Relaxed structures from a DFT study of these cases:
- an O vacancy with added 2 F near the interface of Si4O5N2 on Si(001)
- an O vacancy near the interface of Si4O5N2 on Si(001)

They can include metastable forms and reference structures, such as a clean host or a free molecule. Learned potentials proposed many of the starting structures, and made any amorphous part.

A periodic cell (F2H6N22O53Si154), relaxed in r2SCAN:
237
Lattice="11.5491 0 0 0 11.5491 0 -0.5436 -0.5228 28.8671" pbc="T T T"
O 10.907 7.307 0.165
O 3.304 11.329 0.321
O 0.393 11.351 0.289
Si 10.298 11.424 0.484
Si 2.191 3.554 0.629
Si 9.292 3.85 0.581
O 5.142 6.023 0.586
Si 4.567 7.535 0.649
Si 4.946 11.254 0.621
Si 5.196 3.282 0.817
Si 9.461 7.453 1.003
Si 2.267 7.589 1.009
Si 1.842 11.352 1.111
Si 9.557 1.79 1.805
O 5.548 8.07 1.837
Si 5.464 5.234 2.03
Si 1.784 5.522 2.004
Si 9.546 9.587 1.95
Si 5.484 1.458 2.129
Si 1.831 1.829 2.217
Si 9.364 5.524 2.233
Si 5.529 9.663 2.28
Si 1.813 9.424 2.37
Si 7.581 1.721 3.256
Si 11.35 1.859 3.402
Si 7.377 5.608 3.416
Si 11.398 5.558 3.416
Si 7.612 9.655 3.381
Si 3.638 5.558 3.493
Si 11.333 9.457 3.502
Si 3.691 1.725 3.617
Si 3.683 9.567 3.731
Si 7.492 3.65 4.727
Si 7.491 7.613 4.698
Si 7.578 -0.065 4.81
Si 11.374 3.703 4.849
Si 11.351 7.499 4.799
Si 11.36 11.448 4.773
Si 3.693 3.685 4.904
Si 3.692 7.512 4.86
Si 3.636 11.45 5.04
Si 9.403 7.531 6.124
Si 1.664 -0.114 6.243
Si 9.475 -0.107 6.182
Si 1.742 3.682 6.226
Si 5.638 3.671 6.205
Si 9.411 3.7 6.153
Si 1.731 7.534 6.174
Si 5.633 7.557 6.174
Si 5.653 11.427 6.21
Si 5.646 5.626 7.54
Si 9.416 5.629 7.529
Si 1.707 9.474 7.523
Si 5.612 9.482 7.54
Si 9.443 9.476 7.497
Si 1.722 1.78 7.602
Si 5.623 1.766 7.582
Si 9.453 1.792 7.559
Si 1.742 5.629 7.565
Si 3.678 1.753 8.911
Si 7.534 1.757 8.931
Si 11.363 1.779 8.947
Si 3.696 5.633 8.903
Si 7.53 5.629 8.937
Si 11.352 5.632 8.912
Si 3.646 9.496 8.86
Si 7.536 9.487 8.894
Si 11.356 9.484 8.891
Si 3.685 3.679 10.248
Si 3.661 7.596 10.242
Si -0.174 -0.163 10.298
Si 3.661 -0.168 10.272
Si 7.525 -0.164 10.304
Si -0.175 3.698 10.28
Si 7.521 3.679 10.262
Si -0.173 7.586 10.26
Si 7.531 7.582 10.268
Si 5.569 -0.164 11.649
Si 9.437 3.643 11.602
Si 1.77 3.66 11.62
Si 5.598 3.683 11.617
Si 1.749 7.559 11.642
Si 9.463 7.607 11.615
Si 5.583 7.661 11.598
Si 1.764 -0.172 11.672
Si 9.456 -0.158 11.667
Si 9.479 5.613 12.826
Si 5.544 5.695 12.834
Si 1.746 1.756 13.041
Si 5.569 1.754 13.002
Si 9.446 1.758 13.036
Si 1.757 5.586 12.95
Si 1.806 9.462 13.066
Si 5.617 9.523 13.103
Si 9.449 9.493 13.063
Si 7.52 5.784 14.034
Si -0.216 5.433 14.232
Si 3.701 5.663 14.293
Si -0.184 1.698 14.423
Si 7.489 1.735 14.365
Si 3.675 1.796 14.414
Si -0.149 9.421 14.383
Si 3.712 9.462 14.518
Si 7.56 9.63 14.507
Si 7.342 3.868 15.277
Si -0.124 7.363 15.507
Si 7.543 7.556 15.589
Si 3.635 3.783 15.721
Si -0.181 -0.242 15.801
Si 3.72 -0.1 15.815
Si -0.266 3.6 15.813
Si 3.752 7.47 15.857
Si 7.63 0.001 16.038
Si 9.078 3.874 16.745
Si 5.633 4.443 16.789
Si 1.711 6.766 16.829
Si 9.504 7.096 16.781
Si 5.792 6.795 16.94
Si 1.736 0.149 17.05
Si 1.719 4.306 17.021
H 1.718 1.648 17.06
Si 5.586 -0.017 17.279
N 9.305 5.44 17.414
Si 9.685 -0.027 17.464
O 8.312 2.772 17.769
F 1.4 7.553 18.211
O 5.376 10.12 18.157
O 6.05 3.96 18.339
N 5.659 1.354 18.414
N 9.799 7.649 18.42
O 10.255 1.145 18.5
O 1.99 3.717 18.536
O 6.285 6.966 18.5
O 9.475 10.251 18.455
Si 6.912 2.605 18.597
Si 9.718 6.017 18.952
Si 1.838 -0.05 19.401
Si 9.391 8.954 19.422
O 11.146 5.447 19.462
O 3.369 8.718 19.454
Si 4.436 9.956 19.49
N 3.569 -0.087 19.584
Si 4.548 1.332 19.78
N 1.044 1.511 19.95
Si 7.143 7.058 19.879
Si 10.863 1.372 20.009
Si 1.932 3.052 20.023
N 7.799 8.662 19.995
O 7.418 2.314 20.096
N 8.495 5.926 20.122
N 1.191 10.056 20.199
Si 2.096 8.568 20.483
N 3.492 2.532 20.562
O 1.357 7.096 20.695
O 7.555 -0.31 20.797
Si 0.452 5.709 20.822
O 10.335 9.085 20.786
O 5.407 9.698 20.757
O 10.547 0.058 20.885
O 10.15 2.559 20.864
H 6.148 6.83 20.927
O 1.341 4.306 20.967
Si 7.005 9.737 21.049
Si 7.059 1.181 21.224
Si -0.173 10.274 21.23
N 5.378 1.165 21.332
Si 9.016 5.649 21.734
F 2.73 8.782 21.919
N 10.752 5.875 22.032
H 2.911 0.52 22.073
Si 3.888 1.613 22.065
Si 9.268 2.681 22.249
O 8.626 4.162 22.238
O 8.019 1.65 22.437
O 8.093 6.698 22.555
O 7.29 9.264 22.586
O 0.383 10.462 22.749
Si 7.217 7.816 23.316
O 5.633 7.421 23.376
O 10.207 2.425 23.532
O 3.956 2.047 23.636
H 1.283 4.764 23.741
Si 10.964 6.174 23.721
O 10.803 7.761 24.068
Si 0.98 10.926 24.21
H 7.077 4.391 24.333
N 0.863 5.479 24.321
O 2.503 -0.052 24.358
O 3.223 8.074 24.386
O 9.65 5.548 24.459
Si 4.705 7.508 24.702
O 0.08 0.603 24.752
Si 3.577 1.047 24.907
N 7.834 7.757 24.917
Si 10.468 1.697 24.952
N 0.877 9.499 25.143
N 7.116 4.955 25.17
Si 8.386 6.094 25.318
Si 10.901 8.771 25.34
O 4.904 0.273 25.421
O 4.604 6.02 25.381
O 9.786 9.936 25.415
O 9.175 0.94 25.572
Si 2.192 8.515 25.568
N 5.379 8.62 25.829
O 10.911 2.848 25.983
Si 1.349 5.568 25.978
Si 7.059 8.837 26.035
N 7.266 10.558 26.017
O 3.027 1.968 26.118
Si 5.74 5.144 26.169
O 1.793 7.096 26.249
Si 8.891 11.034 26.225
O 2.479 4.487 26.401
Si 5.927 -0.077 26.65
O 10.861 7.936 26.72
O 2.958 9.4 26.672
N 5.101 3.672 26.791
N 8.868 6.161 26.944
Si 3.404 3.296 27.006
N 0.005 5.278 27.02
Si 4.455 9.107 27.176
O 6.489 1.299 27.297
Si -0.409 3.644 27.359
O 6.294 6.034 27.422
Si 10.454 6.53 27.428
O 7.458 8.387 27.552
O 9.228 11.036 27.817
Si 6.084 2.754 27.922
Si 7.624 6.801 27.948
N 5.104 10.543 27.884
O 0.728 2.833 28.163
O 4.375 7.891 28.221
O 9.916 3.64 28.383
O 7.447 3.442 28.458
H 1.2 7.322 28.526
N 3.192 2.984 28.72

A periodic cell (F2H6N22O53Si154), relaxed in r2SCAN:
237
Lattice="11.5491 0 0 0 11.5491 0 -0.5436 -0.5228 28.8671" pbc="T T T"
O 10.908 7.3 0.172
O 0.394 11.346 0.297
O 3.304 11.326 0.327
Si 10.299 11.418 0.489
Si 2.192 3.548 0.633
Si 9.293 3.843 0.59
O 5.14 6.021 0.595
Si 4.946 11.247 0.628
Si 4.566 7.533 0.659
Si 5.2 3.278 0.827
Si 9.463 7.449 1.01
Si 2.264 7.595 1.014
Si 1.844 11.35 1.118
Si 9.555 1.784 1.812
O 5.539 8.067 1.855
Si 5.462 5.233 2.038
Si 1.781 5.524 2.001
Si 9.544 9.584 1.958
Si 5.482 1.453 2.137
Si 1.829 1.828 2.223
Si 9.361 5.521 2.239
Si 5.526 9.661 2.292
Si 1.814 9.427 2.384
Si 7.578 1.723 3.263
Si 11.348 1.861 3.407
Si 7.374 5.613 3.42
Si 11.398 5.563 3.417
Si 7.61 9.659 3.391
Si 3.632 5.562 3.494
Si 11.33 9.463 3.514
Si 3.688 1.728 3.623
Si 3.682 9.574 3.747
Si 7.488 3.656 4.729
Si 7.488 7.617 4.705
Si 7.574 -0.059 4.821
Si 11.373 3.71 4.848
Si 11.348 7.501 4.805
Si 11.355 11.456 4.786
Si 3.685 3.692 4.903
Si 3.688 7.514 4.868
Si 3.635 -0.09 5.056
Si 9.41 3.712 6.149
Si 9.4 7.535 6.13
Si 5.652 -0.105 6.228
Si 9.467 -0.093 6.196
Si 1.736 3.693 6.227
Si 5.629 3.686 6.2
Si 1.726 7.541 6.181
Si 5.63 7.562 6.18
Si 1.659 -0.101 6.257
Si 5.639 5.63 7.546
Si 9.412 5.633 7.535
Si 1.701 9.483 7.529
Si 5.609 9.488 7.544
Si 9.438 9.482 7.5
Si 1.715 1.801 7.611
Si 5.616 1.798 7.59
Si 9.447 1.818 7.565
Si 1.736 5.635 7.571
Si 3.672 1.783 8.919
Si 7.529 1.811 8.937
Si 3.689 5.644 8.91
Si 7.525 5.625 8.942
Si 11.347 5.643 8.92
Si 3.642 9.508 8.863
Si 7.532 9.488 8.898
Si 11.348 9.496 8.894
Si 11.354 1.806 8.955
Si 3.651 7.607 10.244
Si -0.184 -0.142 10.291
Si 3.656 -0.146 10.263
Si 7.516 -0.128 10.258
Si -0.181 3.719 10.303
Si 3.68 3.702 10.274
Si 7.523 3.712 10.323
Si -0.183 7.598 10.262
Si 7.521 7.569 10.266
Si 5.583 -0.136 11.61
Si 9.424 -0.118 11.626
Si 1.762 3.69 11.647
Si 1.738 7.584 11.644
Si 5.575 7.647 11.596
Si 9.45 7.6 11.613
Si 1.758 -0.145 11.659
Si 5.579 3.709 11.669
Si 9.457 3.687 11.666
Si 5.505 5.722 12.906
Si 9.523 5.66 12.919
Si 5.565 1.741 13.013
Si 1.745 1.773 13.044
Si 9.443 1.757 13.049
Si 1.749 5.625 12.975
Si 5.647 9.545 13.03
Si 9.379 9.527 12.982
Si 1.79 9.496 13.051
Si 7.517 5.81 14.059
Si -0.245 9.501 14.269
Si -0.178 1.707 14.428
Si 7.482 1.746 14.379
Si 3.669 1.786 14.425
Si -0.146 5.533 14.361
Si 3.632 5.721 14.38
Si 3.772 9.512 14.425
Si 7.543 9.636 14.49
Si 7.327 3.886 15.288
Si -0.129 7.56 15.538
Si 7.534 7.576 15.612
Si 3.646 3.777 15.724
Si -0.181 -0.253 15.793
Si 3.673 -0.131 15.827
Si -0.296 3.605 15.814
Si 3.759 7.602 15.855
Si 7.608 -0.006 16.032
Si 9.059 3.887 16.753
Si 5.621 4.458 16.812
Si 9.506 7.14 16.804
Si 1.711 8.276 16.836
H 1.792 1.771 16.999
Si 1.741 3.267 17.006
Si 5.773 6.825 16.961
Si 1.727 10.733 17.035
Si 5.561 -0.041 17.278
N 9.32 5.462 17.398
Si 9.67 -0.063 17.453
O 8.299 2.789 17.781
O 5.385 10.088 18.158
F 1.401 7.569 18.264
N 5.646 1.334 18.416
O 6.032 3.95 18.354
O 10.218 1.118 18.488
O 6.284 6.957 18.517
N 9.826 7.637 18.453
O 9.483 10.221 18.459
Si 6.897 2.593 18.603
O 1.978 3.688 18.577
Si 9.734 5.999 18.954
Si 1.835 -0.168 19.359
Si 9.399 8.936 19.449
O 11.138 5.391 19.473
O 3.388 8.667 19.47
Si 4.446 9.915 19.492
N 3.564 -0.134 19.562
Si 4.54 1.284 19.787
N 1.052 1.413 19.855
Si 7.151 7.034 19.891
Si 10.866 1.309 19.98
Si 1.925 2.97 20.041
N 7.804 8.638 20.006
O 7.412 2.289 20.096
N 8.501 5.9 20.119
N 1.209 9.973 20.247
Si 2.111 8.483 20.503
N 3.479 2.465 20.589
O 1.384 7.004 20.709
O 7.567 -0.34 20.796
Si 0.455 5.634 20.826
O 10.331 9.052 20.82
O 5.412 9.675 20.765
O 10.568 0.004 20.87
O 10.182 2.501 20.858
H 6.157 6.804 20.941
O 1.312 4.209 20.989
Si 7.011 9.711 21.057
Si 7.066 1.15 21.222
N 5.384 1.117 21.332
Si -0.159 10.227 21.258
Si 9.024 5.617 21.732
F 2.759 8.682 21.934
N 10.758 5.838 22.038
H 2.939 0.437 22.092
Si 3.896 1.548 22.078
Si 9.29 2.641 22.238
O 8.647 4.12 22.22
O 8.036 1.616 22.428
O 8.096 6.659 22.561
O 7.296 9.234 22.593
O 0.379 10.451 22.777
Si 7.223 7.784 23.32
O 5.637 7.397 23.385
O 10.222 2.394 23.53
O 3.959 2.009 23.641
Si 10.969 6.151 23.725
H 1.298 4.751 23.753
O 10.807 7.74 24.068
Si 0.983 10.908 24.236
H 7.081 4.365 24.345
N 0.869 5.462 24.332
O 2.507 -0.077 24.383
O 3.227 8.056 24.402
O 9.656 5.525 24.468
Si 4.71 7.49 24.712
O 0.089 0.588 24.78
Si 3.582 1.024 24.923
N 7.84 7.734 24.922
Si 10.472 1.68 24.96
N 7.12 4.935 25.179
N 0.879 9.476 25.16
Si 8.392 6.072 25.326
Si 10.901 8.749 25.342
O 4.912 0.255 25.435
O 4.608 6.003 25.391
O 9.789 9.917 25.418
O 9.176 0.922 25.572
Si 2.196 8.497 25.585
N 5.385 8.604 25.836
O 10.902 2.837 25.989
Si 1.352 5.552 25.989
Si 7.066 8.819 26.037
N 7.272 10.541 26.024
O 3.033 1.953 26.128
Si 5.744 5.127 26.178
Si 8.897 11.016 26.228
O 1.799 7.078 26.266
O 2.484 4.471 26.407
Si 5.936 -0.093 26.662
O 10.859 7.914 26.722
O 2.964 9.384 26.685
N 5.106 3.656 26.799
Si 3.408 3.282 27.014
N 0.009 5.262 27.031
N 8.871 6.139 26.954
Si 4.463 9.094 27.185
O 6.496 1.285 27.308
Si -0.407 3.629 27.366
O 6.297 6.019 27.43
Si 10.456 6.512 27.436
O 7.466 8.371 27.554
O 9.234 11.024 27.82
Si 6.089 2.74 27.931
N 5.11 10.53 27.894
Si 7.628 6.786 27.954
O 0.735 2.817 28.163
O 4.388 7.881 28.232
O 9.926 3.626 28.4
O 7.453 3.431 28.461
H 1.197 7.337 28.533
N 3.195 2.976 28.729

A periodic cell (F2H6N22O53Si154), relaxed in HSE06:
237
Lattice="11.5491 0 0 0 11.5491 0 -0.5436 -0.5228 28.8671" pbc="T T T"
O 10.908 7.293 0.171
O 0.386 11.349 0.323
O 3.297 11.321 0.348
Si 10.294 11.42 0.513
Si 2.191 3.557 0.648
Si 9.292 3.835 0.594
O 5.144 6.027 0.616
Si 4.938 11.248 0.636
Si 4.568 7.535 0.681
Si 5.181 3.287 0.831
Si 9.466 7.446 1.007
Si 2.268 7.58 1.042
Si 1.838 11.348 1.135
Si 9.56 1.785 1.832
O 5.546 8.07 1.868
Si 1.789 5.515 2.035
Si 9.548 9.578 1.97
Si 5.477 1.458 2.139
Si 5.459 5.233 2.053
Si 1.835 1.829 2.234
Si 9.366 5.517 2.241
Si 5.526 9.662 2.301
Si 1.811 9.421 2.393
Si 7.577 1.716 3.269
Si 11.354 1.857 3.421
Si 7.38 5.601 3.431
Si 11.396 5.552 3.433
Si 7.612 9.649 3.396
Si 3.639 5.556 3.518
Si 11.331 9.451 3.523
Si 3.692 1.722 3.634
Si 3.681 9.565 3.75
Si 7.492 3.643 4.74
Si 7.492 7.608 4.71
Si 7.579 -0.069 4.822
Si 11.351 7.492 4.815
Si 11.361 11.445 4.787
Si 3.696 3.681 4.922
Si 11.374 3.699 4.867
Si 3.692 7.51 4.879
Si 3.636 11.448 5.057
Si 9.402 7.525 6.136
Si 9.475 -0.11 6.193
Si 1.743 3.678 6.24
Si 5.641 3.666 6.22
Si 9.41 3.694 6.165
Si 1.73 7.529 6.188
Si 5.635 7.552 6.186
Si 5.654 11.422 6.222
Si 1.663 11.431 6.256
Si 9.416 5.624 7.539
Si 1.707 9.47 7.533
Si 5.614 9.477 7.55
Si 9.444 9.472 7.505
Si 1.722 1.776 7.613
Si 5.625 1.76 7.594
Si 9.453 1.787 7.57
Si 1.743 5.624 7.577
Si 5.647 5.622 7.551
Si 3.679 1.747 8.918
Si 7.536 1.75 8.939
Si 3.698 5.629 8.912
Si 7.531 5.625 8.947
Si 11.352 5.628 8.921
Si 3.647 9.492 8.867
Si 7.538 9.482 8.902
Si 11.356 9.48 8.898
Si 11.363 1.774 8.956
Si 3.661 7.593 10.248
Si -0.173 -0.168 10.305
Si 3.662 -0.173 10.279
Si 7.527 -0.17 10.311
Si -0.174 3.693 10.285
Si 3.686 3.673 10.253
Si 7.523 3.673 10.267
Si -0.173 7.583 10.265
Si 7.532 7.578 10.274
Si 9.438 3.638 11.604
Si 1.772 3.655 11.623
Si 5.601 3.675 11.618
Si 1.749 7.556 11.646
Si 9.465 7.604 11.62
Si 5.584 7.658 11.601
Si 1.765 -0.176 11.677
Si 5.572 -0.17 11.653
Si 9.457 -0.164 11.672
Si 9.482 5.608 12.823
Si 5.546 5.687 12.827
Si 5.572 1.748 13.003
Si 1.747 1.753 13.043
Si 9.448 1.754 13.037
Si 1.76 5.582 12.951
Si 1.806 9.457 13.07
Si 5.619 9.518 13.106
Si 9.45 9.489 13.068
Si 7.521 5.78 14.025
Si -0.214 5.429 14.229
Si 3.708 5.654 14.286
Si -0.182 1.696 14.422
Si 7.491 1.73 14.365
Si 3.677 1.789 14.412
Si -0.148 9.418 14.388
Si 3.713 9.454 14.518
Si 7.56 9.627 14.51
Si 7.346 3.867 15.27
Si -0.123 7.356 15.507
Si 7.547 7.545 15.58
Si 3.639 3.777 15.712
Si -0.18 -0.24 15.8
Si 3.716 -0.106 15.812
Si -0.267 3.599 15.807
Si 3.764 7.456 15.843
Si 7.627 0 16.039
Si 9.077 3.873 16.743
Si 5.636 4.439 16.779
Si 1.723 6.749 16.808
Si 9.502 7.083 16.778
Si 5.801 6.787 16.937
Si 1.735 0.158 17.047
H 1.718 1.658 17.039
Si 1.723 4.296 17.009
Si 5.578 -0.012 17.279
N 9.308 5.434 17.421
Si 9.684 -0.025 17.463
O 8.304 2.764 17.752
F 1.437 7.527 18.194
O 5.37 10.13 18.156
O 6.048 3.952 18.325
N 5.651 1.358 18.407
N 9.783 7.648 18.411
O 9.473 10.248 18.441
O 10.251 1.139 18.507
O 1.986 3.717 18.528
O 6.299 6.967 18.494
Si 6.908 2.6 18.586
Si 9.713 6.024 18.956
Si 1.84 -0.042 19.4
Si 9.39 8.958 19.415
O 11.137 5.462 19.473
O 3.376 8.728 19.458
Si 4.437 9.968 19.489
N 3.568 -0.078 19.579
Si 4.544 1.341 19.775
N 1.043 1.515 19.944
Si 7.148 7.07 19.876
Si 10.865 1.366 20.013
Si 1.929 3.058 20.016
N 7.802 8.673 19.997
O 7.418 2.304 20.081
N 8.496 5.94 20.13
N 1.204 10.06 20.2
Si 2.105 8.571 20.484
N 3.486 2.535 20.559
O 1.359 7.104 20.69
O 7.552 -0.307 20.822
Si 0.452 5.721 20.824
O 10.348 9.088 20.765
O 5.409 9.711 20.752
O 10.563 0.052 20.887
O 10.152 2.54 20.881
H 6.146 6.848 20.922
O 1.338 4.316 20.956
Si 7.003 9.74 21.055
Si 7.053 1.188 21.22
Si -0.162 10.268 21.227
N 5.373 1.179 21.321
Si 9.019 5.659 21.74
F 2.737 8.77 21.919
N 10.755 5.891 22.039
H 2.911 0.519 22.067
Si 3.885 1.614 22.059
O 8.644 4.166 22.231
Si 9.264 2.68 22.257
O 7.999 1.67 22.434
O 8.082 6.693 22.562
O 7.275 9.253 22.587
O 0.388 10.444 22.748
Si 7.204 7.81 23.321
O 5.622 7.416 23.39
O 3.96 2.036 23.632
O 10.178 2.414 23.555
H 1.284 4.778 23.741
Si 10.959 6.179 23.731
O 10.798 7.759 24.093
Si 0.977 10.917 24.209
N 0.851 5.473 24.33
O 2.491 -0.041 24.357
H 7.077 4.385 24.351
O 3.222 8.062 24.405
O 9.639 5.554 24.456
O 0.062 0.584 24.738
Si 4.704 7.5 24.72
Si 3.576 1.045 24.906
N 7.819 7.755 24.922
Si 10.46 1.68 24.966
N 7.117 4.954 25.183
N 0.879 9.494 25.151
Si 8.381 6.099 25.32
O 4.892 0.259 25.43
O 4.613 6.016 25.399
Si 10.904 8.766 25.364
O 9.781 9.92 25.46
O 9.178 0.923 25.602
Si 2.189 8.502 25.582
N 5.372 8.614 25.849
O 10.923 2.819 25.999
Si 1.34 5.556 25.984
Si 7.051 8.832 26.047
N 7.259 10.553 26.041
O 3.04 1.974 26.116
Si 5.746 5.141 26.186
O 1.786 7.082 26.256
Si 8.886 11.022 26.259
O 2.473 4.48 26.405
Si 5.91 -0.086 26.662
O 10.878 7.926 26.738
O 2.951 9.376 26.692
N 5.101 3.675 26.809
N 8.872 6.169 26.943
Si 3.404 3.297 27.013
N -0.004 5.262 27.023
Si 4.447 9.096 27.198
O 6.459 1.293 27.308
Si -0.417 3.63 27.369
O 6.305 6.024 27.44
Si 10.457 6.522 27.435
O 7.454 8.381 27.559
Si 6.071 2.746 27.94
N 5.09 10.536 27.898
O 9.216 11.029 27.851
Si 7.633 6.799 27.951
O 0.713 2.839 28.197
O 4.372 7.894 28.256
O 9.895 3.621 28.375
O 7.434 3.41 28.494
H 1.207 7.293 28.554
N 3.184 2.989 28.727
